Relaxed structures from a DFT study of Mo(HBr)NBr2 adsorbed on Mo/N-terminated β-Mo2N(001)

They can include metastable forms and reference structures, such as a clean host or a free molecule. Learned potentials proposed many of the starting structures, and made any amorphous part.

A slab (Br3HMo73N37), relaxed in rev-vdW-DF2 with the first 72 atoms held:
114
Lattice="12.0037 0 0 -3.0009 9.0027 0 0 0 27.5" pbc="T T F"
Mo 1.511 1.5 6
Mo 7.512 1.5 6
Mo -1.49 4.501 6
Mo 4.511 4.501 6
Mo 1.51 7.502 6
Mo 7.512 7.502 6
N 0.01 0 6.094
N 6.012 0 6.094
N 3.011 3.001 6.094
N 9.013 3.001 6.094
N 0.01 6.002 6.094
N 6.012 6.002 6.094
Mo 4.511 1.5 6.189
Mo 10.513 1.5 6.189
Mo 1.511 4.501 6.189
Mo 7.512 4.501 6.189
Mo -1.49 7.502 6.189
Mo 4.511 7.502 6.189
Mo 3.011 0 7.997
Mo 9.013 0 7.997
Mo 0.01 3.001 7.997
Mo 6.012 3.001 7.997
Mo 3.011 6.002 7.997
Mo 9.013 6.002 7.997
N 1.511 1.5 8.091
N 7.512 1.5 8.091
N -1.49 4.501 8.091
N 4.511 4.501 8.091
N 1.51 7.502 8.091
N 7.512 7.502 8.091
Mo 0.01 0 8.185
Mo 6.012 0 8.185
Mo 3.011 3.001 8.185
Mo 9.013 3.001 8.185
Mo 0.01 6.002 8.185
Mo 6.012 6.002 8.185
Mo 4.511 1.5 9.993
Mo 10.513 1.5 9.993
Mo 1.511 4.501 9.993
Mo 7.512 4.501 9.993
Mo -1.49 7.502 9.993
Mo 4.511 7.502 9.993
N 3.011 0 10.088
N 9.013 0 10.088
N 0.01 3.001 10.088
N 6.012 3.001 10.088
N 3.011 6.002 10.088
N 9.013 6.002 10.088
Mo 1.511 1.5 10.182
Mo 7.512 1.5 10.182
Mo -1.49 4.501 10.182
Mo 4.511 4.501 10.182
Mo 1.51 7.502 10.182
Mo 7.512 7.502 10.182
Mo 0.01 0 11.99
Mo 6.012 0 11.99
Mo 3.011 3.001 11.99
Mo 9.013 3.001 11.99
Mo 0.01 6.002 11.99
Mo 6.012 6.002 11.99
N 4.511 1.5 12.084
N 10.513 1.5 12.084
N 1.511 4.501 12.084
N 7.512 4.501 12.084
N -1.49 7.502 12.084
N 4.511 7.502 12.084
Mo 3.011 0 12.178
Mo 9.013 0 12.178
Mo 0.01 3.001 12.178
Mo 6.012 3.001 12.178
Mo 3.011 6.002 12.178
Mo 9.013 6.002 12.178
N 0.014 5.988 14.045
N 6.015 5.995 14.042
N -0.001 0.009 14.071
N 3.029 2.983 14.057
N 9.003 3.013 14.062
Mo 1.515 7.488 14.074
Mo 7.529 7.484 14.069
N 3.007 8.992 14.054
Mo 1.481 1.483 14.167
Mo 7.47 1.526 14.151
Mo 4.577 1.559 14.227
Mo 1.554 4.467 14.247
Mo 4.53 4.508 14.172
Mo -1.499 4.552 14.172
Mo -1.505 7.483 14.23
Mo 10.534 1.522 14.256
Mo 7.511 4.501 14.254
Mo 4.482 7.493 14.262
Mo 8.986 0.01 15.936
Mo -0.003 2.975 15.987
Mo 5.97 2.972 16.005
Mo 9.063 2.989 16.047
Mo 2.99 6.016 15.981
Mo 5.959 5.996 16.035
Mo -0.021 8.956 16.043
Mo 6.059 0.124 16.09
Mo 3.044 2.993 16.054
Mo 0.016 5.888 16.104
Mo 9.039 6.13 16.072
N 7.385 7.541 16.13
Mo -2.875 8.926 16.14
N 1.586 7.526 16.166
N 1.502 1.588 16.317
N 7.579 1.56 16.292
N 4.498 4.51 16.327
N 10.48 4.474 16.319
N 9.359 7.514 17.674
Mo -0.874 7.583 17.932
Br 5.202 1.679 18.23
Br 0.666 5.576 18.671
Br -0.211 8.875 20.132
H -0.219 7.887 21.218

A slab (Br3HMo73N37), relaxed in rev-vdW-DF2 with the first 72 atoms held:
114
Lattice="12.0037 0 0 -3.0009 9.0027 0 0 0 27.5" pbc="T T F"
Mo 1.511 1.5 6
Mo 7.512 1.5 6
Mo -1.49 4.501 6
Mo 4.511 4.501 6
Mo 1.51 7.502 6
Mo 7.512 7.502 6
N 0.01 0 6.094
N 6.012 0 6.094
N 3.011 3.001 6.094
N 9.013 3.001 6.094
N 0.01 6.002 6.094
N 6.012 6.002 6.094
Mo 4.511 1.5 6.189
Mo 10.513 1.5 6.189
Mo 1.511 4.501 6.189
Mo 7.512 4.501 6.189
Mo -1.49 7.502 6.189
Mo 4.511 7.502 6.189
Mo 3.011 0 7.997
Mo 9.013 0 7.997
Mo 0.01 3.001 7.997
Mo 6.012 3.001 7.997
Mo 3.011 6.002 7.997
Mo 9.013 6.002 7.997
N 1.511 1.5 8.091
N 7.512 1.5 8.091
N -1.49 4.501 8.091
N 4.511 4.501 8.091
N 1.51 7.502 8.091
N 7.512 7.502 8.091
Mo 0.01 0 8.185
Mo 6.012 0 8.185
Mo 3.011 3.001 8.185
Mo 9.013 3.001 8.185
Mo 0.01 6.002 8.185
Mo 6.012 6.002 8.185
Mo 4.511 1.5 9.993
Mo 10.513 1.5 9.993
Mo 1.511 4.501 9.993
Mo 7.512 4.501 9.993
Mo -1.49 7.502 9.993
Mo 4.511 7.502 9.993
N 3.011 0 10.088
N 9.013 0 10.088
N 0.01 3.001 10.088
N 6.012 3.001 10.088
N 3.011 6.002 10.088
N 9.013 6.002 10.088
Mo 1.511 1.5 10.182
Mo 7.512 1.5 10.182
Mo -1.49 4.501 10.182
Mo 4.511 4.501 10.182
Mo 1.51 7.502 10.182
Mo 7.512 7.502 10.182
Mo 0.01 0 11.99
Mo 6.012 0 11.99
Mo 3.011 3.001 11.99
Mo 9.013 3.001 11.99
Mo 0.01 6.002 11.99
Mo 6.012 6.002 11.99
N 4.511 1.5 12.084
N 10.513 1.5 12.084
N 1.511 4.501 12.084
N 7.512 4.501 12.084
N -1.49 7.502 12.084
N 4.511 7.502 12.084
Mo 3.011 0 12.178
Mo 9.013 0 12.178
Mo 0.01 3.001 12.178
Mo 6.012 3.001 12.178
Mo 3.011 6.002 12.178
Mo 9.013 6.002 12.178
N 9.019 2.998 14.049
N 0.018 6.003 14.05
N -2.975 8.992 14.049
N 6.007 0.017 14.053
N 3.017 3.002 14.052
Mo -1.491 4.48 14.111
N 6.008 6.009 14.054
Mo 7.487 7.496 14.137
Mo 1.526 1.496 14.156
Mo 7.513 1.535 14.168
Mo 4.539 4.504 14.153
Mo 7.49 4.478 14.239
Mo -1.439 7.543 14.243
Mo 1.511 7.505 14.154
Mo 4.492 1.488 14.26
Mo 10.516 1.476 14.25
Mo 1.51 4.497 14.261
Mo 4.513 7.524 14.256
Mo 0.018 0.028 16.036
Mo 9.006 0.014 15.971
Mo 0.022 2.997 15.967
Mo 2.963 2.984 16.046
Mo 0.049 6.012 16.042
Mo 3.002 5.997 15.97
Mo 0.011 8.997 15.972
Mo 2.997 8.953 16.043
Mo 6.009 3.016 16.064
Mo 8.97 3.034 16.125
Mo 6.071 5.97 16.124
Mo 9.011 5.989 16.054
N -1.414 4.473 16.206
N 4.455 4.511 16.242
N 7.499 7.573 16.248
N 7.488 1.46 16.272
N 1.519 1.478 16.355
N 1.501 7.504 16.357
Mo 7.802 4.727 18.118
N 9.004 5.957 18.11
Br 9.24 2.692 18.746
Br 5.372 2.643 18.761
Br 5.728 6.167 18.812
H 5.218 4.137 19.017

A slab (Br3HMo73N37), relaxed in rev-vdW-DF2 with the first 72 atoms held:
114
Lattice="12.0037 0 0 -3.0009 9.0027 0 0 0 27.5" pbc="T T F"
Mo 1.511 1.5 6
Mo 7.512 1.5 6
Mo -1.49 4.501 6
Mo 4.511 4.501 6
Mo 1.51 7.502 6
Mo 7.512 7.502 6
N 0.01 0 6.094
N 6.012 0 6.094
N 3.011 3.001 6.094
N 9.013 3.001 6.094
N 0.01 6.002 6.094
N 6.012 6.002 6.094
Mo 4.511 1.5 6.189
Mo 10.513 1.5 6.189
Mo 1.511 4.501 6.189
Mo 7.512 4.501 6.189
Mo -1.49 7.502 6.189
Mo 4.511 7.502 6.189
Mo 3.011 0 7.997
Mo 9.013 0 7.997
Mo 0.01 3.001 7.997
Mo 6.012 3.001 7.997
Mo 3.011 6.002 7.997
Mo 9.013 6.002 7.997
N 1.511 1.5 8.091
N 7.512 1.5 8.091
N -1.49 4.501 8.091
N 4.511 4.501 8.091
N 1.51 7.502 8.091
N 7.512 7.502 8.091
Mo 0.01 0 8.185
Mo 6.012 0 8.185
Mo 3.011 3.001 8.185
Mo 9.013 3.001 8.185
Mo 0.01 6.002 8.185
Mo 6.012 6.002 8.185
Mo 4.511 1.5 9.993
Mo 10.513 1.5 9.993
Mo 1.511 4.501 9.993
Mo 7.512 4.501 9.993
Mo -1.49 7.502 9.993
Mo 4.511 7.502 9.993
N 3.011 0 10.088
N 9.013 0 10.088
N 0.01 3.001 10.088
N 6.012 3.001 10.088
N 3.011 6.002 10.088
N 9.013 6.002 10.088
Mo 1.511 1.5 10.182
Mo 7.512 1.5 10.182
Mo -1.49 4.501 10.182
Mo 4.511 4.501 10.182
Mo 1.51 7.502 10.182
Mo 7.512 7.502 10.182
Mo 0.01 0 11.99
Mo 6.012 0 11.99
Mo 3.011 3.001 11.99
Mo 9.013 3.001 11.99
Mo 0.01 6.002 11.99
Mo 6.012 6.002 11.99
N 4.511 1.5 12.084
N 10.513 1.5 12.084
N 1.511 4.501 12.084
N 7.512 4.501 12.084
N -1.49 7.502 12.084
N 4.511 7.502 12.084
Mo 3.011 0 12.178
Mo 9.013 0 12.178
Mo 0.01 3.001 12.178
Mo 6.012 3.001 12.178
Mo 3.011 6.002 12.178
Mo 9.013 6.002 12.178
N 3.021 2.994 14.05
N 3.027 8.99 14.047
N -0.002 0.01 14.059
N 9.01 3.004 14.062
Mo 4.505 4.488 14.108
N 0.005 6.012 14.05
N 6.016 6 14.051
Mo 1.497 7.496 14.116
Mo 1.515 1.528 14.154
Mo 7.524 1.49 14.162
Mo -1.47 4.512 14.158
Mo 1.488 4.479 14.218
Mo 4.55 7.529 14.249
Mo 7.507 7.5 14.166
Mo 4.504 1.471 14.253
Mo 10.489 1.485 14.257
Mo 7.512 4.5 14.268
Mo -1.49 7.524 14.254
Mo 3.015 0.003 15.966
Mo 6.031 0.022 16.037
Mo 9.022 0.003 15.977
Mo 0.046 3.048 16.035
Mo 6.022 3.005 15.965
Mo 6.04 6.023 16.046
Mo 9.011 6 15.974
Mo 8.988 8.987 16.049
Mo 2.915 3.022 16.121
Mo 8.987 2.976 16.058
Mo 0.042 5.911 16.122
Mo 2.996 5.977 16.075
N 4.567 4.47 16.198
N 1.49 7.549 16.21
N 1.469 1.459 16.273
N 10.455 4.478 16.272
N 7.522 1.481 16.352
N 7.509 7.506 16.357
N 2.902 5.876 18.121
Mo 1.679 4.66 18.2
Br 3.31 2.654 18.681
Br -0.311 6.3 18.692
Br 0.516 3.317 20.428
H -0.652 4.16 20.566

A slab (Br3HMo73N37), relaxed in rev-vdW-DF2 with the first 72 atoms held:
114
Lattice="12.0037 0 0 -3.0009 9.0027 0 0 0 27.5" pbc="T T F"
Mo 1.511 1.5 6
Mo 7.512 1.5 6
Mo -1.49 4.501 6
Mo 4.511 4.501 6
Mo 1.51 7.502 6
Mo 7.512 7.502 6
N 0.01 0 6.094
N 6.012 0 6.094
N 3.011 3.001 6.094
N 9.013 3.001 6.094
N 0.01 6.002 6.094
N 6.012 6.002 6.094
Mo 4.511 1.5 6.189
Mo 10.513 1.5 6.189
Mo 1.511 4.501 6.189
Mo 7.512 4.501 6.189
Mo -1.49 7.502 6.189
Mo 4.511 7.502 6.189
Mo 3.011 0 7.997
Mo 9.013 0 7.997
Mo 0.01 3.001 7.997
Mo 6.012 3.001 7.997
Mo 3.011 6.002 7.997
Mo 9.013 6.002 7.997
N 1.511 1.5 8.091
N 7.512 1.5 8.091
N -1.49 4.501 8.091
N 4.511 4.501 8.091
N 1.51 7.502 8.091
N 7.512 7.502 8.091
Mo 0.01 0 8.185
Mo 6.012 0 8.185
Mo 3.011 3.001 8.185
Mo 9.013 3.001 8.185
Mo 0.01 6.002 8.185
Mo 6.012 6.002 8.185
Mo 4.511 1.5 9.993
Mo 10.513 1.5 9.993
Mo 1.511 4.501 9.993
Mo 7.512 4.501 9.993
Mo -1.49 7.502 9.993
Mo 4.511 7.502 9.993
N 3.011 0 10.088
N 9.013 0 10.088
N 0.01 3.001 10.088
N 6.012 3.001 10.088
N 3.011 6.002 10.088
N 9.013 6.002 10.088
Mo 1.511 1.5 10.182
Mo 7.512 1.5 10.182
Mo -1.49 4.501 10.182
Mo 4.511 4.501 10.182
Mo 1.51 7.502 10.182
Mo 7.512 7.502 10.182
Mo 0.01 0 11.99
Mo 6.012 0 11.99
Mo 3.011 3.001 11.99
Mo 9.013 3.001 11.99
Mo 0.01 6.002 11.99
Mo 6.012 6.002 11.99
N 4.511 1.5 12.084
N 10.513 1.5 12.084
N 1.511 4.501 12.084
N 7.512 4.501 12.084
N -1.49 7.502 12.084
N 4.511 7.502 12.084
Mo 3.011 0 12.178
Mo 9.013 0 12.178
Mo 0.01 3.001 12.178
Mo 6.012 3.001 12.178
Mo 3.011 6.002 12.178
Mo 9.013 6.002 12.178
N 3.012 3.004 14.037
N -0.008 6.009 14.045
N 6.029 5.994 14.039
N 3.018 8.988 14.039
N 0.006 -0.001 14.058
Mo 1.529 1.516 14.149
Mo 7.5 1.479 14.139
N 9.011 2.997 14.058
Mo 4.521 4.475 14.063
Mo 1.498 7.548 14.108
Mo -1.498 4.509 14.168
Mo 7.507 7.5 14.172
Mo 4.504 1.497 14.258
Mo 10.51 1.496 14.269
Mo 1.499 4.497 14.254
Mo 7.546 4.528 14.251
Mo -1.513 7.482 14.253
Mo 4.541 7.51 14.26
Mo 9.032 0.001 15.987
Mo -0.016 3.002 15.972
Mo 5.976 2.977 16.046
Mo 0.029 5.972 16.034
Mo 3.002 5.978 15.966
Mo 6.027 6.028 16.035
Mo 9.018 6.003 15.969
Mo 3.048 0.018 16.067
Mo 6.006 0.052 16.131
Mo 9.046 3.02 16.052
Mo 8.998 8.994 16.05
N 7.584 1.503 16.228
Mo 3.042 2.913 16.185
N 4.516 4.527 16.151
N 1.519 7.481 16.202
N 1.434 1.508 16.258
N -1.489 4.526 16.363
N 7.529 7.49 16.36
H 2.961 5.899 17.684
Mo 4.407 1.661 18.157
N 3.145 2.862 18.22
Br 6.297 3.391 18.604
Br -0.213 8.697 18.648
Br 3.374 8.812 18.721

A slab (Br3HMo73N37), relaxed in rev-vdW-DF2 with the first 72 atoms held:
114
Lattice="12.0037 0 0 -3.0009 9.0027 0 0 0 27.5" pbc="T T F"
Mo 1.511 1.5 6
Mo 7.512 1.5 6
Mo -1.49 4.501 6
Mo 4.511 4.501 6
Mo 1.51 7.502 6
Mo 7.512 7.502 6
N 0.01 0 6.094
N 6.012 0 6.094
N 3.011 3.001 6.094
N 9.013 3.001 6.094
N 0.01 6.002 6.094
N 6.012 6.002 6.094
Mo 4.511 1.5 6.189
Mo 10.513 1.5 6.189
Mo 1.511 4.501 6.189
Mo 7.512 4.501 6.189
Mo -1.49 7.502 6.189
Mo 4.511 7.502 6.189
Mo 3.011 0 7.997
Mo 9.013 0 7.997
Mo 0.01 3.001 7.997
Mo 6.012 3.001 7.997
Mo 3.011 6.002 7.997
Mo 9.013 6.002 7.997
N 1.511 1.5 8.091
N 7.512 1.5 8.091
N -1.49 4.501 8.091
N 4.511 4.501 8.091
N 1.51 7.502 8.091
N 7.512 7.502 8.091
Mo 0.01 0 8.185
Mo 6.012 0 8.185
Mo 3.011 3.001 8.185
Mo 9.013 3.001 8.185
Mo 0.01 6.002 8.185
Mo 6.012 6.002 8.185
Mo 4.511 1.5 9.993
Mo 10.513 1.5 9.993
Mo 1.511 4.501 9.993
Mo 7.512 4.501 9.993
Mo -1.49 7.502 9.993
Mo 4.511 7.502 9.993
N 3.011 0 10.088
N 9.013 0 10.088
N 0.01 3.001 10.088
N 6.012 3.001 10.088
N 3.011 6.002 10.088
N 9.013 6.002 10.088
Mo 1.511 1.5 10.182
Mo 7.512 1.5 10.182
Mo -1.49 4.501 10.182
Mo 4.511 4.501 10.182
Mo 1.51 7.502 10.182
Mo 7.512 7.502 10.182
Mo 0.01 0 11.99
Mo 6.012 0 11.99
Mo 3.011 3.001 11.99
Mo 9.013 3.001 11.99
Mo 0.01 6.002 11.99
Mo 6.012 6.002 11.99
N 4.511 1.5 12.084
N 10.513 1.5 12.084
N 1.511 4.501 12.084
N 7.512 4.501 12.084
N -1.49 7.502 12.084
N 4.511 7.502 12.084
Mo 3.011 0 12.178
Mo 9.013 0 12.178
Mo 0.01 3.001 12.178
Mo 6.012 3.001 12.178
Mo 3.011 6.002 12.178
Mo 9.013 6.002 12.178
N 3.011 3.001 14.032
N -0.002 6.014 14.05
N 6.023 5.993 14.047
N 0.009 0.002 14.053
Mo 1.534 1.506 14.144
N 9.01 2.999 14.059
Mo 4.508 4.476 14.128
N 3.014 8.996 14.055
Mo 7.491 1.496 14.162
Mo -1.495 4.504 14.16
Mo 7.544 4.521 14.248
Mo 1.499 7.531 14.152
Mo 7.517 7.499 14.153
Mo 4.504 1.495 14.261
Mo 10.516 1.502 14.26
Mo 1.511 4.521 14.256
Mo -1.516 7.483 14.25
Mo 4.512 7.484 14.254
Mo -0.007 2.998 15.97
Mo 0.003 5.96 16.04
Mo 3.018 6.003 15.96
Mo 6.035 6.033 16.037
Mo 9.02 5.998 15.97
Mo 6.036 9.001 15.973
Mo 8.979 8.979 16.047
Mo 3.036 0.036 16.095
Mo 5.988 0.014 16.103
Mo 3.055 2.953 16.149
Mo 5.994 2.975 16.096
Mo 9.044 3.001 16.053
N 1.442 1.505 16.244
N 4.521 4.556 16.227
N 1.5 7.456 16.249
N 7.573 1.474 16.266
N -1.501 4.505 16.361
N 7.529 7.484 16.354
Mo 4.306 1.779 18.173
N 3.072 2.969 18.236
Br 6.355 3.184 18.729
Br 3.413 8.21 18.763
Br -0.113 8.701 18.8
H 1.922 8.172 19.062
